Relaxed structures from a DFT study of these cases:
- a Ga vacancy near the interface of amorphous Al2O3 on amorphous InGaZnO4
- a Ga vacancy with added H near the interface of amorphous Al2O3 on amorphous InGaZnO4

They can include metastable forms and reference structures, such as a clean host or a free molecule. Learned potentials proposed many of the starting structures, and made any amorphous part.

A periodic cell (Al52Ga19HIn20O158Zn20, charge +3, net moment 3 μB), relaxed in HSE06:
270
Lattice="11 0 0 0 11 0 0 0 25.6374" pbc="T T T"
O 7.574 9.482 0.219
O 0.248 9.915 0.228
Ga 8.29 3.743 0.298
In 2.582 3.946 0.493
O 5.67 7.193 0.594
Zn 6.912 0.241 0.663
Zn 3.538 0.531 0.654
Ga 5.684 5.319 1.049
In 9.398 9.081 1.034
O 8.979 5.3 1.09
In 10.941 6.134 1.104
In 3.565 7.518 1.065
O 1.381 7.716 1.105
O 5.851 3.233 1.169
O 3.833 5.39 1.304
O 3.081 2.19 1.647
O 9.062 2.657 1.611
Zn 10.964 2.888 1.6
O 3.319 9.844 1.641
O 0.398 0.965 1.731
Zn 1.445 9.645 1.812
O 0.911 4.468 2.148
O 5.81 0.284 2.344
Ga 5.756 2.104 2.546
O 9.629 7.526 2.485
O 8.795 10.569 2.491
O 6.375 5.574 2.846
Zn 8.438 5.782 2.936
Ga 10.36 0.305 3.073
O 4.304 7.706 3.058
Ga 2.813 1.989 3.43
Zn 8.791 2.856 3.492
O 0.391 9.73 3.478
In 4.238 9.888 3.521
O 1.056 6.72 3.671
O 7.1 2.078 3.831
O 4.569 2.678 3.885
Zn 4.972 4.677 3.903
Ga 1.34 4.886 3.91
Ga 10.729 7.971 3.889
In 7.361 10.91 4.105
Zn 2.87 7.118 4.207
O 2.896 0.388 4.296
O 9.303 4.502 4.297
In 6.003 7.336 4.272
O 1.638 3.022 4.35
O 6.017 9.389 4.434
O 10.097 1.449 4.498
O 3.208 5.19 4.542
O 7.873 6.863 4.993
O 2.956 8.821 5.08
Zn 1.541 10.11 5.051
Ga 5.72 2.404 5.443
O 6.176 4.211 5.525
Zn 0.007 3.023 5.564
O 8.684 10.106 5.553
O 10.579 8.119 5.674
O 0.81 4.913 5.829
O 6.558 0.888 5.938
In 8.266 5.007 5.991
O 5.061 6.865 6.146
In 2.701 3.972 6.248
In 9.799 0.542 6.488
In 8.635 8.209 6.488
O 4.156 2.388 6.606
Zn 0.325 6.586 6.64
O 0.828 10.689 6.79
Zn 2.739 0.903 6.912
In 3.753 8.237 6.924
O 9.667 2.655 7.029
O 1.449 2.49 7.106
Zn 5.588 5.293 7.151
O 4.172 10.354 7.199
O 9.44 6.304 7.35
O 1.738 7.698 7.511
In 6.458 10.741 7.586
O 7.083 8.755 7.789
O 3.865 4.61 7.918
O 7.335 4.585 7.885
Ga 0.903 9.245 8
O 8.453 0.453 8.147
Ga 4.395 2.634 8.517
In 8.037 2.613 8.503
O 6.078 1.894 8.686
In 0.207 3.014 8.709
O 10.202 9.073 8.724
O 3.319 1.127 9.022
Zn 8.727 5.543 9.01
O 4.259 8.346 9.027
Ga 3.967 10.305 9.051
O 2.063 9.766 9.426
O 10.976 1.149 9.582
O 9.436 3.791 9.631
In 6.265 8.1 9.615
Ga 3.658 5.212 9.681
O 5.415 6.057 9.704
O 5.742 10.356 9.745
O 1.642 3.88 9.96
In 9.382 10.972 9.96
Zn 1.689 0.558 10.069
H 6.019 5.412 10.084
O 8.087 7.131 10.109
Ga 9.775 7.989 10.139
O 4.297 3.495 10.226
Zn 2.847 8.172 10.413
Zn 6.166 1.153 10.547
O 2.518 6.349 10.511
O 8.086 1.511 10.598
O 10.439 6.536 10.97
Ga 2.798 2.995 11.207
O 9.673 9.448 11.333
In 1.005 5.279 11.564
O 2.173 1.377 11.719
In 9.179 2.798 11.762
O 3.363 9.31 11.947
Zn 8.73 6.272 12.021
O 6.127 8.492 12.022
O 5.279 1.102 12.242
O 10.948 3.582 12.322
O 8.135 4.54 12.393
O 2.777 4.272 12.498
O 5.227 6.112 12.505
Zn 5.022 10.209 12.49
O 4.276 6.806 12.7
O 10.133 1.003 12.84
Ga 0.928 1.337 13.061
Ga 9.869 9.12 13.143
O 8.483 7.81 13.272
Ga 2.193 9.326 13.302
O 0.61 8.333 13.389
O 0.436 5.658 13.621
Ga 5.99 1.962 13.663
O 7.819 2.195 13.755
O 5.829 3.783 13.94
Zn 3.946 4.225 13.928
Ga 6.873 8.388 13.939
Al 7.737 4.068 14.046
O 1.595 10.875 14.013
Al 0.061 4.014 14.113
O 6.325 10.131 14.121
O 1.07 2.575 14.35
Al 0.603 7.024 14.629
O 9.569 9.959 14.72
In 9.323 1.071 14.835
O 9.432 3.805 14.874
O 3.163 9.109 14.926
O 7.483 5.61 14.999
O 4.152 5.764 15.346
O 5.746 7.608 15.266
O 5.349 1.425 15.368
O 2.047 6.793 15.552
Al 3.73 7.536 15.565
O 3.186 3.474 15.733
O 10.254 7.256 15.704
Al 2.092 10.438 15.718
Al 6.223 10.915 15.708
Al 5.867 5.71 15.818
O 0.733 4.304 16.049
Al 1.404 2.526 16.097
Al 2.429 5.098 16.11
Al 8.671 6.492 16.057
O 7.844 0.334 16.249
Al 9.898 8.99 16.219
O 2.342 1.054 16.313
O 8.181 8.249 16.294
O 0.601 9.633 16.345
Al 4.665 2.742 16.426
O 10.571 1.901 16.462
Al 9.784 3.561 16.695
O 5.796 4.106 16.718
O 5.539 9.722 16.799
Al 6.56 8.218 16.979
O 8.925 5.142 17.188
O 8.084 2.81 17.276
O 6.663 6.391 17.37
O 3.941 7.684 17.371
Al 7.29 4.334 17.643
O 2.8 10.152 17.585
Al 7.904 1.156 17.813
O 4.332 1.989 17.949
O 2.518 5.266 17.854
Al 4.254 9.331 17.931
O 1.578 2.627 18.032
Al 1.049 9.599 18.06
Al 2.677 1.1 18.153
O 10.17 9.113 18.397
O 10.344 3.525 18.49
Al 2.74 6.887 18.453
O 6.484 0.52 18.645
Al 10.916 1.801 18.637
O 1.388 7.975 18.583
O 9.363 0.81 18.733
Al 1.158 4.327 18.662
O 6.755 8.498 18.732
O 0.94 0.225 18.778
O 0.123 5.767 18.852
Al 9.468 5.066 19.219
Al 7.215 6.776 19.179
O 7.482 4.769 19.338
O 8.958 6.861 19.301
Al 10.704 7.445 19.257
Al 5.145 1.513 19.496
Al 9.489 10.288 19.614
O 4.571 9.34 19.673
Al 6.397 9.964 19.84
O 3.383 0.861 19.855
O 3.479 6.738 20.019
O 0.489 1.919 20.407
O 1.876 4.268 20.352
O 5.96 6.388 20.37
O 6.013 2.81 20.453
O 8.024 10.18 20.501
Al 0.996 0.2 20.695
Al 6.154 4.623 20.822
Al 4.877 7.755 20.822
O 2.08 9.765 20.815
O 5.595 0.36 20.893
O 9.784 4.729 20.933
O 0.126 7.483 20.975
O 10.483 10.334 21.018
Al 3.767 10.46 20.976
Al 2.955 5.469 21.121
Al 1.293 3.005 21.477
O 6.238 8.796 21.457
O 4.382 4.553 21.651
Al 6.624 1.677 21.828
Al 0.063 5.798 21.818
Al 1.669 8.192 21.773
O 3.621 8.314 22.017
Al 7.618 9.641 22.145
O 8.28 2.362 22.241
O 1.825 6.306 22.177
O 7.197 4.863 22.309
Al 8.888 4.219 22.396
O 0.996 0.481 22.494
O 2.681 2.461 22.495
O 0.426 3.984 22.625
Al 10.616 10.249 22.842
O 3.869 10.965 22.755
Al 4.143 3.346 22.925
O 7.015 0.125 23.005
O 9.084 9.089 22.969
O 5.608 2.38 23.127
O 9.779 5.954 23.07
Al 2.453 0.857 23.3
O 0.778 8.878 23.259
O 5.045 6.5 23.506
Al 4.153 7.958 23.644
Al 6.577 5.784 23.703
Al 9.28 7.474 23.749
Al 5.362 10.876 23.726
Al 8.709 1.734 23.86
O 10.004 0.539 24.152
O 9.319 3.554 24.201
O 7.584 7.187 24.181
O 5.374 9.167 24.234
Al 0.106 3.92 24.323
O 4.059 3.473 24.684
O 2.837 8.08 24.77
O 2.129 0.517 24.95
Al 5.718 2.656 25.022
Al 1.042 8.41 24.999
O 6.677 4.63 25.09
O 5.199 0.825 25.23
O 7.506 1.974 25.166
O 1.01 5.124 25.2
O 10.272 7.667 25.206
Al 6.556 8.242 25.18
O 0.578 2.562 25.329
Al 0.427 0.739 25.488

A periodic cell (Al52Ga20In20O158Zn20), relaxed in r2SCAN:
270
Lattice="11 0 0 0 11 0 0 0 25.6374" pbc="T T T"
O 7.556 9.512 0.201
O 0.285 9.924 0.216
Ga 8.331 3.746 0.3
In 2.586 3.925 0.574
O 5.688 7.223 0.651
Zn 6.942 0.269 0.772
Zn 3.571 0.545 0.751
In 9.401 9.108 0.995
Ga 5.688 5.319 1.051
O 9.017 5.293 1.13
In 3.579 7.542 1.11
O 5.794 3.238 1.197
In 0 6.124 1.213
O 1.4 7.735 1.158
O 3.842 5.407 1.334
O 9.137 2.645 1.576
Zn 0.033 2.891 1.708
O 0.412 0.943 1.766
O 3.138 2.166 1.827
O 3.269 9.903 1.767
Zn 1.403 9.661 1.855
O 1.027 4.45 2.216
O 5.712 0.31 2.382
O 8.724 10.62 2.4
O 9.642 7.552 2.452
Ga 5.597 2.143 2.609
O 6.393 5.625 2.801
Zn 8.411 5.89 2.9
Ga 10.29 0.305 3.067
O 4.27 7.77 3.103
Zn 8.718 2.932 3.408
O 0.312 9.701 3.501
Ga 2.774 2.007 3.63
In 4.214 9.905 3.648
O 0.976 6.649 3.748
O 7.075 2.121 3.755
Zn 4.909 4.786 3.936
O 4.511 2.706 4.046
Ga 10.643 7.908 3.951
In 7.321 0.018 4.124
Ga 1.463 4.822 4.066
Zn 2.833 7.129 4.245
In 6.071 7.38 4.213
O 9.463 4.443 4.331
O 9.938 1.462 4.442
O 1.442 2.945 4.405
O 6.035 9.438 4.486
O 2.869 0.39 4.57
O 3.197 5.26 4.574
O 8.063 6.956 4.769
Zn 1.438 9.837 5.094
O 6.338 4.37 5.232
O 2.978 8.736 5.294
Zn 10.764 3.215 5.402
O 8.716 10.107 5.443
Ga 5.746 2.644 5.562
O 10.655 8.13 5.753
O 6.404 0.985 5.921
In 8.237 5.109 5.878
O 5.269 6.84 6.047
O 0.868 4.872 6.073
In 9.816 0.546 6.429
In 8.648 8.273 6.515
Zn 2.788 0.637 6.627
O 0.8 10.713 6.715
Zn 0.188 6.524 6.827
O 4.574 3.288 6.933
O 9.98 2.57 7.063
In 3.794 7.826 7.1
Zn 5.548 5.199 7.182
In 2.513 4.276 7.259
O 9.25 6.331 7.368
O 4.118 10.402 7.419
O 7.381 4.255 7.584
In 6.314 10.735 7.568
O 2.378 2.173 7.736
O 1.612 7.683 7.677
O 7.041 8.778 7.703
O 8.429 0.427 8.046
Ga 0.787 9.337 7.973
O 3.748 5.714 8.053
Ga 4.225 2.293 8.534
In 7.937 2.464 8.455
O 10.069 9.057 8.637
O 6.005 1.661 8.655
In 0.03 3.026 8.874
Zn 8.196 5.469 8.985
O 4.218 8.243 9.143
O 1.409 4.424 9.222
O 6.119 6.01 9.151
Ga 3.923 10.096 9.314
O 1.941 9.755 9.378
O 10.946 1.084 9.552
O 9.146 3.732 9.637
Zn 2.096 7.61 9.645
In 6.388 8.082 9.59
O 3.706 0.927 9.802
O 5.862 10.179 9.795
Ga 4.522 5.405 9.937
In 9.331 10.868 9.907
O 4.294 3.522 9.98
Zn 1.708 0.566 10.075
Ga 9.948 7.868 10.148
O 8.28 7.071 10.221
Zn 6.108 0.984 10.522
O 0.43 6.925 10.472
O 8.01 1.353 10.623
O 3.11 6.419 10.768
O 9.736 9.368 11.284
In 1.369 5.145 11.352
Ga 3.554 2.535 11.457
O 2.051 1.506 11.681
In 9.077 2.813 11.678
O 5.398 5.949 11.796
O 3.376 9.426 11.805
Zn 7.432 6.268 11.923
Ga 4.232 7.519 11.912
O 10.946 3.67 11.975
O 5.862 8.516 12.024
O 5.062 1.438 12.206
O 3.023 4.053 12.342
O 8.149 4.564 12.377
Zn 4.953 10.351 12.461
O 10.094 1.182 12.814
Ga 0.922 1.314 13.073
Ga 9.783 8.903 13.061
O 8.275 7.748 13.194
Zn 4.358 5.006 13.313
Ga 2.271 9.144 13.293
O 0.557 8.279 13.367
O 0.759 5.529 13.507
O 3.292 7.379 13.468
Ga 5.913 2.137 13.718
Al 0.002 3.992 13.743
Ga 6.68 8.479 13.75
O 7.758 2.232 13.773
O 1.511 10.786 13.913
O 5.874 3.94 13.951
Al 7.774 4.121 14.034
O 6.222 10.282 14.025
O 1.018 2.672 14.29
Al 0.694 6.915 14.51
O 9.485 9.929 14.541
In 9.282 1.061 14.785
O 9.51 3.927 14.756
O 7.467 5.609 15.023
O 3.112 9.262 15.066
O 5.767 7.663 15.219
O 4.147 5.731 15.3
Al 3.648 7.536 15.297
O 5.293 1.501 15.364
O 10.234 7.205 15.463
O 1.974 6.78 15.678
Al 1.945 10.456 15.659
Al 6.163 10.976 15.663
O 3.065 3.435 15.833
Al 5.835 5.724 15.819
Al 8.694 6.481 15.991
Al 9.878 8.941 15.962
Al 1.382 2.563 16.068
Al 2.481 5.089 16.092
O 7.811 0.319 16.205
O 2.227 1.034 16.291
O 10.524 1.91 16.349
Al 4.579 2.802 16.433
O 0.705 4.292 16.392
O 8.256 8.228 16.362
O 0.461 9.67 16.379
Al 9.868 3.612 16.633
O 5.754 4.123 16.754
O 5.545 9.778 16.783
Al 6.564 8.249 16.922
O 8.08 2.815 17.176
O 8.933 5.157 17.161
O 3.952 7.702 17.266
O 6.636 6.42 17.364
Al 7.3 4.327 17.599
O 2.728 10.189 17.673
Al 7.919 1.171 17.763
Al 4.2 9.339 17.839
O 4.295 1.949 17.932
O 2.608 5.256 17.861
O 1.526 2.557 18.104
Al 0.973 9.594 18.103
Al 2.624 1.068 18.151
Al 2.769 6.912 18.351
O 10.275 3.497 18.509
Al 1.135 4.347 18.472
O 6.501 0.563 18.644
O 1.393 7.961 18.568
O 10.214 9.103 18.625
Al 10.903 1.822 18.75
O 6.779 8.534 18.703
O 9.343 0.828 18.75
O 0.104 5.765 18.845
O 0.876 0.212 18.873
Al 7.213 6.804 19.133
Al 9.466 5.044 19.224
O 7.473 4.737 19.315
Al 10.701 7.442 19.286
O 8.944 6.831 19.353
Al 5.124 1.528 19.477
O 4.569 9.363 19.627
Al 9.497 10.324 19.681
Al 6.401 9.991 19.79
O 3.35 0.895 19.892
O 3.481 6.776 19.963
O 1.855 4.287 20.301
O 5.968 6.405 20.347
O 0.448 1.917 20.518
O 5.99 2.817 20.466
O 8.003 10.214 20.527
Al 0.991 0.201 20.766
Al 6.165 4.639 20.784
Al 4.864 7.781 20.755
O 5.58 0.367 20.885
O 2.084 9.763 20.868
O 9.795 4.702 20.952
Al 2.952 5.482 21.034
O 0.13 7.466 21.01
Al 3.775 10.487 20.962
O 10.448 10.394 21.124
Al 1.325 3.055 21.461
O 6.222 8.795 21.46
O 4.38 4.588 21.639
Al 6.594 1.681 21.834
Al 0.085 5.779 21.823
Al 1.683 8.173 21.781
O 3.638 8.265 22.026
Al 7.602 9.641 22.149
O 1.859 6.29 22.168
O 8.264 2.358 22.268
O 7.199 4.869 22.305
Al 8.886 4.208 22.4
O 2.699 2.474 22.501
O 1.029 0.445 22.589
O 0.478 4.006 22.66
O 3.887 10.961 22.777
Al 4.139 3.398 22.938
Al 10.623 10.244 22.905
O 6.996 0.128 23.028
O 9.064 9.09 23.014
O 9.792 5.943 23.089
O 5.608 2.422 23.151
Al 2.494 0.881 23.341
O 0.773 8.84 23.285
O 5.038 6.442 23.627
Al 6.595 5.765 23.718
Al 4.152 7.913 23.652
Al 9.295 7.465 23.767
Al 5.361 10.847 23.771
Al 8.696 1.723 23.884
O 10.005 0.551 24.211
O 9.344 3.545 24.215
O 7.595 7.169 24.213
O 5.365 9.135 24.244
Al 0.135 3.946 24.355
O 4.04 3.47 24.718
O 2.848 8.082 24.8
O 2.187 0.573 25.015
Al 1.052 8.389 25.022
Al 5.706 2.645 25.051
O 6.711 4.62 25.117
O 7.501 1.98 25.202
O 1.018 5.163 25.246
O 10.283 7.658 25.234
Al 6.558 8.238 25.194
O 5.202 0.816 25.266
O 0.623 2.595 25.387
Al 0.462 0.763 25.517
